Relaxed crystal structures

YSeBr (Pmmn), relaxed in r2SCAN:
{"group": "Pmmn", "origin": 2, "cell": {"a": 4.131, "b": 5.644, "c": 8.303}, "sites": [["Y", "2a", 0.25, 0.25, 0.1403], ["Se", "2b", 0.25, 0.75, 0.0994], ["Br", "2b", 0.25, 0.75, 0.6288]]}

YSeF (P63/mmc), relaxed in r2SCAN:
{"group": "P6_3/mmc", "cell": {"a": 4.082, "c": 17.806}, "sites": [["Y", "2a", 0, 0, 0], ["Y", "2c", "1/3", "2/3", 0.25], ["Se", "4f", "1/3", "2/3", 0.089], ["F", "2b", 0, 0, 0.25], ["F", "2d", "1/3", "2/3", 0.75]]}

YHTe (P-6m2), relaxed in r2SCAN:
{"group": "P-6m2", "cell": {"a": 4.008, "c": 4.231}, "sites": [["Y", "1a", 0, 0, 0], ["H", "1c", "1/3", "2/3", 0], ["Te", "1f", "2/3", "1/3", 0.5]]}
